Relaxed structures from a DFT study of Ag on Cd's site at the coherent twin boundary on (111) in CdTe (F-43m)

They can include metastable forms and reference structures, such as a clean host or a free molecule. Learned potentials proposed many of the starting structures, and made any amorphous part.

A guest at one site (AgCd119Te120, charge -1), relaxed in r2SCAN:
240
Lattice="13.9106 -8.0313 0 0 16.0625 0 0 0 37.8799" pbc="T T T"
Cd 6.951 -4.014 0.009
Cd 11.589 -4.014 0.001
Cd 0.002 0.001 0.019
Cd 4.635 0.001 0.019
Cd 9.27 0.002 0.009
Cd 2.318 4.013 0.019
Cd 6.959 4.018 0.001
Cd 11.596 4.018 0.009
Cd 0 8.027 0.009
Cd 4.637 8.027 0.009
Cd 9.277 8.034 0.009
Cd 2.318 12.043 0.001
Te 6.948 -4.01 2.839
Te 11.588 -4.013 2.827
Te 0.013 0.007 2.841
Te 4.624 0.007 2.842
Te 9.266 0.003 2.839
Te 2.318 4.001 2.841
Te 6.959 4.018 2.827
Te 11.599 4.021 2.839
Te 0.001 8.023 2.839
Te 4.636 8.023 2.838
Te 9.282 8.035 2.839
Te 2.319 12.042 2.827
Cd 9.271 -5.346 3.787
Cd 13.898 -5.347 3.837
Cd 6.937 -1.328 3.799
Cd 11.584 -1.341 3.787
Cd 4.649 2.684 3.837
Cd 9.276 2.685 3.787
Cd 2.319 6.671 3.799
Cd 6.964 6.691 3.787
Cd 11.611 6.703 3.799
Cd 0.006 10.702 3.787
Cd 4.631 10.702 3.787
Cd 2.319 14.71 3.837
Te 9.268 -5.351 6.62
Te 2.319 -1.29 6.633
Te 6.941 -1.33 6.63
Te 11.587 -1.335 6.62
Te 0.042 2.653 6.633
Te 4.595 2.653 6.633
Te 9.279 2.68 6.62
Te 2.319 6.676 6.63
Te 6.961 6.696 6.62
Te 11.607 6.701 6.63
Te 0 10.702 6.62
Te 4.637 10.703 6.62
Cd 11.63 -6.655 7.537
Cd 13.897 -2.729 7.537
Cd 6.917 1.376 7.537
Cd 4.651 5.303 7.537
Cd 0.052 13.399 7.537
Cd 4.586 13.4 7.537
Cd 9.261 -2.669 7.554
Ag 2.318 1.339 7.572
Cd 11.592 1.339 7.564
Cd 9.287 5.362 7.554
Cd 2.319 9.355 7.554
Cd 6.956 9.37 7.564
Te 11.603 -6.683 10.401
Te 9.271 -2.675 10.408
Te 13.908 -2.691 10.401
Te 2.319 1.339 10.37
Te 6.945 1.348 10.401
Te 11.593 1.338 10.414
Te 4.64 5.34 10.401
Te 9.277 5.356 10.408
Te 2.319 9.366 10.408
Te 6.956 9.37 10.414
Te 0.014 13.39 10.401
Te 4.624 13.39 10.401
Cd 9.286 -5.358 11.338
Cd 2.319 -1.285 11.345
Cd 6.943 -1.331 11.325
Cd 11.602 -1.347 11.337
Cd 0.047 2.65 11.345
Cd 4.591 2.65 11.346
Cd 9.262 2.673 11.338
Cd 2.319 6.678 11.325
Cd 6.947 6.684 11.337
Cd 11.605 6.7 11.325
Cd 0.003 10.721 11.337
Cd 4.634 10.721 11.337
Te 9.272 -5.351 14.19
Te 13.906 -5.351 14.202
Te 6.951 -1.336 14.182
Te 11.589 -1.338 14.19
Te 4.643 2.68 14.202
Te 9.276 2.68 14.19
Te 2.319 6.687 14.182
Te 6.959 6.693 14.19
Te 11.598 6.696 14.182
Te 0.002 10.705 14.19
Te 4.636 10.705 14.19
Te 2.319 14.718 14.202
Cd 6.952 -4.011 15.123
Cd 11.591 -4.014 15.133
Cd 0.005 0.003 15.13
Cd 4.633 0.003 15.13
Cd 9.269 0.001 15.123
Cd 2.319 4.01 15.13
Cd 6.958 4.017 15.133
Cd 11.596 4.02 15.123
Cd 0.003 8.026 15.123
Cd 4.635 8.026 15.123
Cd 9.28 8.032 15.123
Cd 2.319 12.045 15.133
Te 6.954 -4.015 17.975
Te 11.589 -4.014 17.983
Te -0.001 -0.001 17.982
Te 4.638 -0.001 17.982
Te 9.273 0.001 17.975
Te 2.319 4.017 17.982
Te 6.959 4.018 17.983
Te 11.594 4.016 17.975
Te 0 8.03 17.975
Te 4.637 8.03 17.975
Te 9.275 8.032 17.975
Te 2.319 12.043 17.983
Cd 11.592 -6.692 18.92
Cd 4.637 -2.678 18.92
Cd 9.27 -2.675 18.92
Cd 2.319 1.338 18.92
Cd 6.956 1.339 18.92
Cd 11.593 1.338 18.914
Cd 0 5.354 18.92
Cd 4.638 5.354 18.92
Cd 9.278 5.356 18.92
Cd 2.319 9.365 18.92
Cd 6.956 9.37 18.914
Cd 0.001 13.385 18.92
Te 11.592 -6.693 21.767
Te 4.637 -2.678 21.767
Te 9.272 -2.676 21.767
Te 2.319 1.338 21.767
Te 6.956 1.339 21.767
Te 11.592 1.339 21.762
Te 0 5.355 21.767
Te 4.638 5.355 21.767
Te 9.276 5.355 21.767
Te 2.319 9.368 21.767
Te 6.956 9.37 21.762
Te 0 13.385 21.767
Cd 9.273 -5.354 22.71
Cd 2.319 -1.339 22.711
Cd 6.954 -1.338 22.713
Cd 11.591 -1.338 22.71
Cd 0 2.677 22.711
Cd 4.637 2.677 22.711
Cd 9.275 2.677 22.71
Cd 2.319 6.691 22.713
Cd 6.956 6.694 22.71
Cd 11.593 6.693 22.713
Cd 0 10.707 22.71
Cd 4.637 10.707 22.71
Te 9.273 -5.354 25.553
Te 2.319 -1.339 25.554
Te 6.955 -1.339 25.555
Te 11.592 -1.338 25.553
Te 0 2.677 25.554
Te 4.637 2.677 25.554
Te 9.274 2.677 25.553
Te 2.319 6.693 25.555
Te 6.956 6.693 25.553
Te 11.592 6.693 25.555
Te 0 10.708 25.553
Te 4.637 10.708 25.553
Cd 6.955 -4.016 26.507
Cd 11.591 -4.015 26.507
Cd 0.001 0 26.507
Cd 4.636 0 26.507
Cd 9.274 0 26.507
Cd 2.318 4.015 26.507
Cd 6.956 4.016 26.507
Cd 11.593 4.015 26.507
Cd -0.001 8.031 26.507
Cd 4.637 8.031 26.507
Cd 9.274 8.032 26.507
Cd 2.318 12.046 26.507
Te 6.955 -4.016 29.351
Te 11.592 -4.015 29.351
Te 0.001 0 29.35
Te 4.636 0 29.35
Te 9.274 0 29.351
Te 2.318 4.015 29.35
Te 6.956 4.016 29.351
Te 11.592 4.015 29.351
Te 0 8.031 29.351
Te 4.637 8.031 29.351
Te 9.274 8.032 29.351
Te 2.318 12.046 29.351
Cd 9.273 -5.354 30.306
Cd 2.318 -1.339 30.305
Cd 6.955 -1.338 30.303
Cd 11.592 -1.338 30.306
Cd 0 2.677 30.304
Cd 4.637 2.677 30.304
Cd 9.274 2.677 30.306
Cd 2.318 6.692 30.303
Cd 6.956 6.693 30.306
Cd 11.593 6.693 30.303
Cd 0 10.708 30.306
Cd 4.637 10.708 30.306
Te 9.273 -5.354 33.14
Te 2.318 -1.338 33.138
Te 6.954 -1.338 33.137
Te 11.592 -1.338 33.14
Te 0 2.677 33.138
Te 4.636 2.677 33.138
Te 9.274 2.677 33.14
Te 2.318 6.691 33.137
Te 6.955 6.693 33.14
Te 11.593 6.693 33.137
Te 0 10.708 33.14
Te 4.637 10.708 33.14
Cd 11.593 -6.693 34.096
Cd 4.637 -2.677 34.096
Cd 9.272 -2.676 34.095
Cd 2.318 1.338 34.098
Cd 6.955 1.338 34.096
Cd 11.592 1.338 34.099
Cd 0 5.354 34.096
Cd 4.636 5.354 34.096
Cd 9.276 5.355 34.095
Cd 2.318 9.367 34.095
Cd 6.955 9.37 34.099
Cd 0 13.386 34.096
Te 11.595 -6.693 36.927
Te 4.635 -2.675 36.927
Te 9.269 -2.674 36.926
Te 2.319 1.338 36.927
Te 6.952 1.339 36.927
Te 11.592 1.338 36.931
Te 0.001 5.352 36.927
Te 4.635 5.352 36.927
Te 9.278 5.357 36.926
Te 2.318 9.364 36.926
Te 6.955 9.37 36.931
Te 0.001 13.388 36.927

A guest at one site (AgCd119Te120, charge -1), relaxed in r2SCAN:
240
Lattice="13.9106 -8.0313 0 0 16.0625 0 0 0 37.8799" pbc="T T T"
Cd 6.955 -4.016 0.001
Cd 11.592 -4.015 0.001
Cd 0 0 0.003
Cd 4.637 0.001 0.005
Cd 9.273 0 0.004
Cd 2.32 4.015 0.005
Cd 6.954 4.015 0.005
Cd 11.592 4.016 0.001
Cd -0.001 8.031 0.001
Cd 4.637 8.031 0.003
Cd 9.274 8.031 0.001
Cd 2.319 12.046 0.001
Te 6.954 -4.017 2.832
Te 11.592 -4.015 2.832
Te 0.001 0.001 2.834
Te 4.637 0.005 2.835
Te 9.272 0.001 2.834
Te 2.323 4.013 2.835
Te 6.951 4.013 2.835
Te 11.592 4.017 2.832
Te -0.001 8.031 2.832
Te 4.637 8.029 2.834
Te 9.275 8.031 2.832
Te 2.32 12.046 2.832
Cd 9.274 -5.354 3.79
Cd 2.322 -1.338 3.794
Cd 6.952 -1.339 3.794
Cd 11.591 -1.338 3.793
Cd 0.002 2.68 3.793
Cd 4.637 2.677 3.823
Cd 9.272 2.68 3.793
Cd 2.317 6.69 3.793
Cd 6.957 6.69 3.794
Cd 11.594 6.694 3.793
Cd 0 10.708 3.79
Cd 4.637 10.706 3.794
Te 9.274 -5.354 6.619
Te 2.32 -1.335 6.619
Te 6.954 -1.335 6.62
Te 11.593 -1.339 6.623
Te 0.004 2.677 6.619
Te 4.637 2.677 6.638
Te 9.271 2.677 6.619
Te 2.32 6.69 6.619
Te 6.954 6.69 6.619
Te 11.592 6.692 6.623
Te 0 10.708 6.619
Te 4.637 10.709 6.623
Cd 11.597 -6.689 7.578
Cd 4.637 -2.673 7.588
Cd 9.269 -2.675 7.578
Cd 2.316 1.337 7.628
Cd 6.959 1.337 7.627
Cd 11.588 1.342 7.578
Cd 0.003 5.352 7.588
Cd 4.637 5.358 7.628
Cd 9.271 5.352 7.588
Cd 2.318 9.364 7.579
Cd 6.956 9.364 7.578
Cd 0.005 13.388 7.578
Te 4.637 -2.661 10.423
Te 9.278 -2.68 10.416
Te 11.597 1.337 10.416
Te 2.361 1.363 10.43
Te 6.913 1.363 10.429
Te 0.014 5.347 10.423
Te 4.637 5.304 10.43
Te 9.26 5.347 10.423
Te 13.906 5.351 10.416
Te 2.318 9.375 10.416
Te 6.956 9.376 10.416
Te 11.587 9.368 10.416
Cd 2.305 -1.287 11.329
Cd 6.968 -1.287 11.329
Cd 11.605 -1.346 11.346
Cd 0.038 2.641 11.329
Cd 9.236 2.64 11.329
Cd 2.37 6.677 11.33
Cd 6.904 6.679 11.329
Cd 11.579 6.685 11.346
Cd 4.637 10.724 11.346
Cd 9.274 -5.354 11.355
Ag 4.638 2.676 11.375
Cd 0 10.708 11.355
Te 9.274 -5.354 14.2
Te 2.33 -1.334 14.187
Te 6.944 -1.333 14.187
Te 11.588 -1.335 14.194
Te 0.01 2.685 14.187
Te 4.637 2.678 14.16
Te 9.264 2.685 14.187
Te 2.317 6.681 14.187
Te 6.957 6.681 14.187
Te 11.597 6.696 14.194
Te 0 10.709 14.2
Te 4.637 10.703 14.194
Cd 6.952 -4.004 15.122
Cd 11.604 -4.018 15.122
Cd 0.014 0.008 15.116
Cd 9.259 0.008 15.116
Cd 4.637 0.052 15.128
Cd 2.363 3.99 15.128
Cd 6.911 3.99 15.129
Cd 11.58 4.013 15.122
Cd 0.008 8.023 15.122
Cd 4.637 8.015 15.117
Cd 9.265 8.023 15.122
Cd 2.322 12.059 15.122
Te 11.591 -4.013 17.976
Te 0.004 0.003 17.972
Te 4.637 -0.007 17.987
Te 9.27 0.002 17.973
Te 13.908 0 17.976
Te 2.313 4.019 17.987
Te 6.961 4.019 17.987
Te 11.593 4.019 17.976
Te 4.637 8.027 17.973
Te 9.276 8.031 17.976
Te 2.32 12.044 17.976
Te 6.954 12.045 17.976
Cd 11.596 -6.692 18.909
Cd 9.271 -2.674 18.91
Cd 13.909 -2.676 18.92
Cd 2.323 1.342 18.916
Cd 6.95 1.341 18.916
Cd 11.588 1.34 18.91
Cd 4.637 5.348 18.916
Cd 9.275 5.355 18.92
Cd 2.319 9.366 18.91
Cd 6.954 9.366 18.91
Cd 0.003 13.389 18.91
Cd 4.637 13.383 18.92
Te 11.593 -6.692 21.761
Te 9.272 -2.677 21.762
Te 13.907 -2.675 21.77
Te 2.318 1.338 21.768
Te 6.956 1.338 21.768
Te 11.591 1.339 21.761
Te 4.637 5.355 21.768
Te 9.277 5.356 21.77
Te 2.318 9.368 21.762
Te 6.956 9.368 21.762
Te 0.001 13.386 21.761
Te 4.637 13.381 21.77
Cd 9.274 -5.354 22.702
Cd 2.319 -1.339 22.706
Cd 6.955 -1.339 22.706
Cd 11.588 -1.336 22.706
Cd 0 2.678 22.706
Cd 4.637 2.677 22.706
Cd 9.274 2.677 22.706
Cd 2.318 6.692 22.706
Cd 6.956 6.692 22.706
Cd 11.596 6.695 22.706
Cd 0 10.708 22.702
Cd 4.637 10.704 22.706
Te 9.274 -5.355 25.549
Te 0 10.708 25.549
Te 2.318 -1.34 25.553
Te 6.955 -1.34 25.553
Te 11.59 -1.338 25.552
Te -0.001 2.677 25.553
Te 4.637 2.676 25.553
Te 9.274 2.677 25.553
Te 2.318 6.693 25.553
Te 6.956 6.693 25.553
Te 11.594 6.693 25.553
Te 4.637 10.706 25.553
Cd 6.955 -4.017 26.5
Cd 11.591 -4.016 26.501
Cd 0.001 0 26.503
Cd 4.637 -0.001 26.501
Cd 9.273 0 26.503
Cd 2.318 4.015 26.501
Cd 6.955 4.015 26.501
Cd 11.593 4.016 26.501
Cd -0.001 8.031 26.5
Cd 4.637 8.03 26.503
Cd 9.274 8.031 26.501
Cd 2.318 12.046 26.501
Te 6.955 -4.016 29.349
Te 11.592 -4.016 29.349
Te 4.637 0 29.349
Te 2.319 4.015 29.349
Te 6.955 4.015 29.349
Te 11.592 4.016 29.349
Te 0 8.031 29.348
Te 9.274 8.031 29.349
Te 2.318 12.046 29.349
Te 0 0 29.35
Te 9.273 0 29.35
Te 4.637 8.031 29.35
Cd 9.274 -5.355 30.299
Cd 2.319 -1.339 30.299
Cd 6.955 -1.339 30.299
Cd 11.592 -1.339 30.298
Cd 0 2.677 30.298
Cd 4.637 2.677 30.299
Cd 9.274 2.677 30.298
Cd 2.318 6.692 30.298
Cd 6.956 6.692 30.298
Cd 11.592 6.693 30.299
Cd 0 10.708 30.299
Cd 4.637 10.708 30.299
Te 9.274 -5.355 33.137
Te 2.319 -1.339 33.137
Te 6.955 -1.339 33.137
Te 11.592 -1.339 33.137
Te 0 2.677 33.136
Te 4.637 2.677 33.137
Te 9.274 2.677 33.136
Te 2.318 6.692 33.136
Te 6.955 6.692 33.137
Te 11.592 6.692 33.137
Te 0 10.708 33.137
Te 4.637 10.709 33.137
Cd 11.593 -6.693 34.09
Cd 4.637 -2.677 34.091
Cd 9.274 -2.677 34.09
Cd 2.318 1.338 34.09
Cd 6.955 1.338 34.09
Cd 11.592 1.338 34.09
Cd 0 5.354 34.091
Cd 4.637 5.354 34.09
Cd 9.274 5.354 34.091
Cd 2.319 9.369 34.09
Cd 6.955 9.369 34.09
Cd 0 13.385 34.089
Te 11.593 -6.692 36.924
Te 4.637 -2.676 36.925
Te 9.273 -2.677 36.924
Te 2.318 1.338 36.925
Te 6.955 1.338 36.925
Te 11.591 1.339 36.924
Te 0.001 5.353 36.925
Te 4.637 5.354 36.925
Te 9.273 5.354 36.925
Te 2.318 9.369 36.924
Te 6.955 9.369 36.924
Te 0.001 13.386 36.924

A guest at one site (AgCd119Te120, charge -1), relaxed in r2SCAN:
240
Lattice="13.9106 -8.0313 0 0 16.0625 0 0 0 37.8799" pbc="T T T"
Cd 11.59 -4.007 0.002
Cd 0.018 0.01 0.011
Cd 9.257 0.01 0.011
Cd 13.902 -0.003 0.002
Cd 11.594 4.024 0.001
Cd 4.637 8.011 0.011
Cd 9.283 8.029 0.002
Cd 2.325 12.04 0.001
Cd 6.949 12.041 0.002
Cd 4.637 -0.013 0.052
Cd 2.307 4.022 0.052
Cd 6.967 4.022 0.052
Te 11.588 -4.012 2.835
Te 0.014 0.008 2.842
Te 4.637 0.048 2.848
Te 9.26 0.008 2.842
Te 13.905 0.002 2.835
Te 2.361 3.991 2.848
Te 6.914 3.991 2.849
Te 11.598 4.019 2.835
Te 4.637 8.015 2.843
Te 9.279 8.034 2.835
Te 2.32 12.041 2.835
Te 6.955 12.041 2.835
Cd 2.369 -1.324 3.748
Cd 6.905 -1.324 3.748
Cd 0.038 2.713 3.748
Cd 9.237 2.714 3.748
Cd 2.306 6.641 3.748
Cd 6.968 6.642 3.748
Cd 9.274 -5.354 3.771
Cd 11.578 -1.331 3.765
Ag 4.638 2.677 3.782
Cd 11.606 6.7 3.765
Cd 0.001 10.708 3.771
Cd 4.637 10.692 3.765
Te 9.274 -5.354 6.616
Te 2.318 -1.327 6.605
Te 6.957 -1.327 6.606
Te 11.597 -1.341 6.613
Te 0.01 2.67 6.606
Te 4.637 2.677 6.572
Te 9.264 2.67 6.605
Te 2.33 6.688 6.605
Te 6.945 6.688 6.605
Te 11.589 6.69 6.613
Te 0 10.708 6.616
Te 4.637 10.713 6.613
Cd 11.604 -6.689 7.544
Cd 4.637 -2.661 7.539
Cd 9.266 -2.669 7.544
Cd 11.581 1.342 7.544
Cd 2.365 1.365 7.548
Cd 6.91 1.365 7.549
Cd 0.014 5.346 7.539
Cd 4.638 5.301 7.549
Cd 9.26 5.346 7.54
Cd 2.321 9.358 7.544
Cd 6.953 9.358 7.544
Cd 0.009 13.393 7.545
Te 11.593 -6.692 10.403
Te 4.637 -2.676 10.401
Te 9.273 -2.677 10.404
Te 2.316 1.337 10.413
Te 6.958 1.337 10.413
Te 11.592 1.339 10.403
Te 0.001 5.354 10.401
Te 4.637 5.357 10.413
Te 9.273 5.354 10.401
Te 2.318 9.369 10.403
Te 6.956 9.369 10.403
Te 0.001 13.386 10.404
Cd 9.274 -5.354 11.339
Cd 2.32 -1.337 11.344
Cd 6.954 -1.337 11.344
Cd 11.594 -1.339 11.338
Cd 0.002 2.677 11.344
Cd 4.637 2.677 11.339
Cd 9.272 2.677 11.344
Cd 2.319 6.691 11.344
Cd 6.955 6.691 11.344
Cd 11.591 6.692 11.338
Cd 0 10.708 11.339
Cd 4.637 10.71 11.338
Te 9.274 -5.354 14.19
Te 2.319 -1.34 14.194
Te 6.955 -1.341 14.194
Te 11.591 -1.338 14.189
Te -0.001 2.679 14.194
Te 4.637 2.677 14.193
Te 9.275 2.679 14.194
Te 2.316 6.693 14.194
Te 6.958 6.693 14.194
Te 11.593 6.693 14.189
Te 0 10.708 14.19
Te 4.637 10.707 14.189
Cd 11.591 -4.014 15.132
Cd 0.001 0.001 15.131
Cd 4.637 0.001 15.133
Cd 9.273 0.001 15.131
Cd 13.908 0.001 15.133
Cd 2.32 4.015 15.133
Cd 6.954 4.015 15.133
Cd 11.594 4.017 15.133
Cd 4.637 8.03 15.131
Cd 9.276 8.032 15.133
Cd 2.319 12.045 15.132
Cd 6.955 12.045 15.132
Te 6.955 -4.017 17.979
Te 11.591 -4.015 17.979
Te 0 0 17.979
Te 4.637 0 17.98
Te 9.274 0 17.979
Te 2.318 4.016 17.981
Te 6.956 4.016 17.981
Te 11.593 4.016 17.979
Te -0.001 8.032 17.979
Te 4.637 8.031 17.979
Te 9.275 8.032 17.979
Te 2.319 12.046 17.979
Cd 11.593 -6.692 18.924
Cd 4.637 -2.678 18.924
Cd 9.273 -2.677 18.924
Cd 2.318 1.339 18.925
Cd 6.955 1.339 18.925
Cd 11.591 1.339 18.924
Cd -0.001 5.355 18.924
Cd 4.637 5.355 18.925
Cd 9.274 5.355 18.924
Cd 2.318 9.369 18.924
Cd 6.955 9.369 18.924
Cd 0.001 13.386 18.924
Te 11.592 -6.693 21.767
Te 4.637 -2.678 21.767
Te 9.274 -2.677 21.767
Te 2.318 1.338 21.767
Te 6.956 1.338 21.768
Te 11.592 1.339 21.767
Te 0 5.354 21.767
Te 4.637 5.355 21.768
Te 9.274 5.354 21.767
Te 2.318 9.37 21.767
Te 6.955 9.37 21.767
Te 0 13.386 21.767
Cd 9.274 -5.354 22.716
Cd 2.319 -1.339 22.716
Cd 6.955 -1.339 22.716
Cd 11.592 -1.338 22.716
Cd 0 2.677 22.716
Cd 4.637 2.677 22.716
Cd 9.274 2.677 22.716
Cd 2.318 6.693 22.716
Cd 6.956 6.693 22.716
Cd 11.592 6.693 22.717
Cd 0 10.708 22.716
Cd 4.637 10.708 22.716
Te 9.274 -5.354 25.555
Te 2.319 -1.339 25.554
Te 6.955 -1.339 25.554
Te 11.592 -1.339 25.555
Te 0 2.678 25.555
Te 4.637 2.677 25.554
Te 9.274 2.678 25.555
Te 2.318 6.693 25.555
Te 6.956 6.693 25.555
Te 11.592 6.693 25.555
Te 0 10.708 25.555
Te 4.637 10.708 25.555
Cd 6.956 -4.016 26.513
Cd 11.592 -4.016 26.513
Cd 0.001 0 26.511
Cd 4.637 0 26.512
Cd 9.273 0 26.511
Cd 2.318 4.016 26.513
Cd 6.955 4.015 26.512
Cd 11.592 4.016 26.514
Cd 0 8.031 26.513
Cd 4.637 8.031 26.511
Cd 9.274 8.031 26.514
Cd 2.318 12.046 26.513
Te 6.956 -4.016 29.353
Te 11.592 -4.016 29.353
Te 0.001 0.001 29.35
Te 4.637 0.001 29.352
Te 9.273 0.001 29.35
Te 2.319 4.016 29.352
Te 6.955 4.016 29.352
Te 11.593 4.016 29.353
Te 0 8.032 29.353
Te 4.637 8.03 29.351
Te 9.274 8.032 29.354
Te 2.318 12.047 29.353
Cd 9.274 -5.354 30.313
Cd 2.319 -1.338 30.311
Cd 6.955 -1.338 30.311
Cd 11.591 -1.337 30.309
Cd 0.001 2.677 30.311
Cd 4.637 2.677 30.313
Cd 9.273 2.677 30.311
Cd 2.319 6.692 30.311
Cd 6.955 6.692 30.311
Cd 11.594 6.694 30.309
Cd 0 10.708 30.314
Cd 4.637 10.707 30.309
Te 9.274 -5.354 33.145
Te 2.32 -1.336 33.14
Te 6.954 -1.336 33.14
Te 11.588 -1.336 33.139
Te 0.003 2.677 33.14
Te 4.637 2.677 33.142
Te 9.271 2.677 33.141
Te 2.32 6.69 33.141
Te 6.954 6.69 33.141
Te 11.597 6.695 33.139
Te 0 10.708 33.145
Te 4.637 10.703 33.139
Cd 11.596 -6.691 34.102
Cd 9.27 -2.675 34.102
Cd 13.907 -2.675 34.096
Cd 2.321 1.34 34.112
Cd 6.953 1.34 34.113
Cd 11.589 1.341 34.102
Cd 4.637 5.352 34.113
Cd 9.277 5.356 34.096
Cd 2.319 9.366 34.102
Cd 6.955 9.366 34.102
Cd 0.004 13.387 34.102
Cd 4.637 13.381 34.096
Te 11.6 -6.689 36.932
Te 9.267 -2.673 36.932
Te 13.907 -2.675 36.921
Te 2.331 1.345 36.935
Te 6.943 1.346 36.935
Te 11.585 1.342 36.932
Te 4.637 5.34 36.936
Te 9.277 5.356 36.921
Te 2.319 9.361 36.932
Te 6.955 9.361 36.932
Te 0.007 13.39 36.932
Te 4.637 13.381 36.921
